Relaxed structures: Sr2PdAl2Ga

In Sr2PdAl2Ga, every Pd atom was replaced by Ni or Pt. Each began in the structure of Sr2PdAl2Ga, and the atoms and the lattice relaxed within its symmetry.

Sr2PdAl2Ga (P-6m2), relaxed in r2SCAN (our DFT code):
{"group": "P-6m2", "cell": {"a": 4.333, "c": 9.649}, "sites": [["Al", "1d", "1/3", "2/3", 0.5], ["Al", "1e", "2/3", "1/3", 0], ["Ga", "1f", "2/3", "1/3", 0.5], ["Pd", "1c", "1/3", "2/3", 0], ["Sr", "2g", 0, 0, 0.2463]]}

Sr2PdAl2Ga (P-6m2), relaxed in LDA (VASP):
{"group": "P-6m2", "cell": {"a": 4.299, "c": 9.111}, "sites": [["Al", "1d", "1/3", "2/3", 0.5], ["Al", "1e", "2/3", "1/3", 0], ["Ga", "1f", "2/3", "1/3", 0.5], ["Pd", "1c", "1/3", "2/3", 0], ["Sr", "2g", 0, 0, 0.2452]]}

Sr2PdAl2Ga (P-6m2), relaxed in OFR2 (VASP):
{"group": "P-6m2", "cell": {"a": 4.312, "c": 9.476}, "sites": [["Al", "1d", "1/3", "2/3", 0.5], ["Al", "1e", "2/3", "1/3", 0], ["Ga", "1f", "2/3", "1/3", 0.5], ["Pd", "1c", "1/3", "2/3", 0], ["Sr", "2g", 0, 0, 0.2464]]}

Sr2PdAl2Ga (P-6m2), relaxed in BLYP (SIESTA):
{"group": "P-6m2", "cell": {"a": 4.444, "c": 9.747}, "sites": [["Al", "1d", "1/3", "2/3", 0.5], ["Al", "1e", "2/3", "1/3", 0], ["Ga", "1f", "2/3", "1/3", 0.5], ["Pd", "1c", "1/3", "2/3", 0], ["Sr", "2g", 0, 0, 0.2433]]}

Sr2NiAl2Ga (P-6m2), relaxed in PBEsol (our DFT code):
{"group": "P-6m2", "cell": {"a": 4.28, "c": 9.193}, "sites": [["Al", "1d", "1/3", "2/3", 0.5], ["Al", "1e", "2/3", "1/3", 0], ["Ga", "1f", "2/3", "1/3", 0.5], ["Ni", "1c", "1/3", "2/3", 0], ["Sr", "2g", 0, 0, 0.2399]]}

Sr2NiAl2Ga (P-6m2), relaxed in LDA (VASP):
{"group": "P-6m2", "cell": {"a": 4.237, "c": 9.051}, "sites": [["Al", "1d", "1/3", "2/3", 0.5], ["Al", "1e", "2/3", "1/3", 0], ["Ga", "1f", "2/3", "1/3", 0.5], ["Ni", "1c", "1/3", "2/3", 0], ["Sr", "2g", 0, 0, 0.2397]]}

Sr2NiAl2Ga (P-6m2), relaxed in OFR2 (VASP):
{"group": "P-6m2", "cell": {"a": 4.252, "c": 9.44}, "sites": [["Al", "1d", "1/3", "2/3", 0.5], ["Al", "1e", "2/3", "1/3", 0], ["Ga", "1f", "2/3", "1/3", 0.5], ["Ni", "1c", "1/3", "2/3", 0], ["Sr", "2g", 0, 0, 0.2425]]}

Sr2NiAl2Ga (P-6m2), relaxed in BLYP (SIESTA):
{"group": "P-6m2", "cell": {"a": 4.346, "c": 9.7}, "sites": [["Al", "1d", "1/3", "2/3", 0.5], ["Al", "1e", "2/3", "1/3", 0], ["Ga", "1f", "2/3", "1/3", 0.5], ["Ni", "1c", "1/3", "2/3", 0], ["Sr", "2g", 0, 0, 0.2398]]}

Sr2PtAl2Ga (P-6m2), relaxed in PBEsol (our DFT code):
{"group": "P-6m2", "cell": {"a": 4.315, "c": 9.291}, "sites": [["Al", "1d", "1/3", "2/3", 0.5], ["Al", "1e", "2/3", "1/3", 0], ["Ga", "1f", "2/3", "1/3", 0.5], ["Pt", "1c", "1/3", "2/3", 0], ["Sr", "2g", 0, 0, 0.2418]]}

Sr2PtAl2Ga (P-6m2), relaxed in LDA (VASP):
{"group": "P-6m2", "cell": {"a": 4.29, "c": 9.079}, "sites": [["Al", "1d", "1/3", "2/3", 0.5], ["Al", "1e", "2/3", "1/3", 0], ["Ga", "1f", "2/3", "1/3", 0.5], ["Pt", "1c", "1/3", "2/3", 0], ["Sr", "2g", 0, 0, 0.2418]]}

Sr2PtAl2Ga (P-6m2), relaxed in OFR2 (VASP):
{"group": "P-6m2", "cell": {"a": 4.291, "c": 9.458}, "sites": [["Al", "1d", "1/3", "2/3", 0.5], ["Al", "1e", "2/3", "1/3", 0], ["Ga", "1f", "2/3", "1/3", 0.5], ["Pt", "1c", "1/3", "2/3", 0], ["Sr", "2g", 0, 0, 0.2439]]}

Sr2PtAl2Ga (P-6m2), relaxed in BLYP (SIESTA):
{"group": "P-6m2", "cell": {"a": 4.422, "c": 9.706}, "sites": [["Al", "1d", "1/3", "2/3", 0.5], ["Al", "1e", "2/3", "1/3", 0], ["Ga", "1f", "2/3", "1/3", 0.5], ["Pt", "1c", "1/3", "2/3", 0], ["Sr", "2g", 0, 0, 0.24]]}

Sr2NiAl2Ga (P-6m2), held on the lattice of Sr2PdAl2Ga, relaxed in r2SCAN (our DFT code):
{"group": "P-6m2", "cell": {"a": 4.334, "c": 9.646}, "sites": [["Al", "1d", "1/3", "2/3", 0.5], ["Al", "1e", "2/3", "1/3", 0], ["Ga", "1f", "2/3", "1/3", 0.5], ["Ni", "1c", "1/3", "2/3", 0], ["Sr", "2g", 0, 0, 0.2414]]}

Sr2NiAl2Ga (P-6m2), held on the lattice of Sr2PdAl2Ga, relaxed in PBEsol (our DFT code):
{"group": "P-6m2", "cell": {"a": 4.338, "c": 9.263}, "sites": [["Al", "1d", "1/3", "2/3", 0.5], ["Al", "1e", "2/3", "1/3", 0], ["Ga", "1f", "2/3", "1/3", 0.5], ["Ni", "1c", "1/3", "2/3", 0], ["Sr", "2g", 0, 0, 0.2388]]}

Sr2NiAl2Ga (P-6m2), held on the lattice of Sr2PdAl2Ga, relaxed in LDA (VASP):
{"group": "P-6m2", "cell": {"a": 4.3, "c": 9.11}, "sites": [["Al", "1d", "1/3", "2/3", 0.5], ["Al", "1e", "2/3", "1/3", 0], ["Ga", "1f", "2/3", "1/3", 0.5], ["Ni", "1c", "1/3", "2/3", 0], ["Sr", "2g", 0, 0, 0.2385]]}

Sr2NiAl2Ga (P-6m2), held on the lattice of Sr2PdAl2Ga, relaxed in OFR2 (VASP):
{"group": "P-6m2", "cell": {"a": 4.312, "c": 9.475}, "sites": [["Al", "1d", "1/3", "2/3", 0.5], ["Al", "1e", "2/3", "1/3", 0], ["Ga", "1f", "2/3", "1/3", 0.5], ["Ni", "1c", "1/3", "2/3", 0], ["Sr", "2g", 0, 0, 0.2413]]}

Sr2NiAl2Ga (P-6m2), held on the lattice of Sr2PdAl2Ga, relaxed in BLYP (SIESTA):
{"group": "P-6m2", "cell": {"a": 4.445, "c": 9.747}, "sites": [["Al", "1d", "1/3", "2/3", 0.5], ["Al", "1e", "2/3", "1/3", 0], ["Ga", "1f", "2/3", "1/3", 0.5], ["Ni", "1c", "1/3", "2/3", 0], ["Sr", "2g", 0, 0, 0.2367]]}
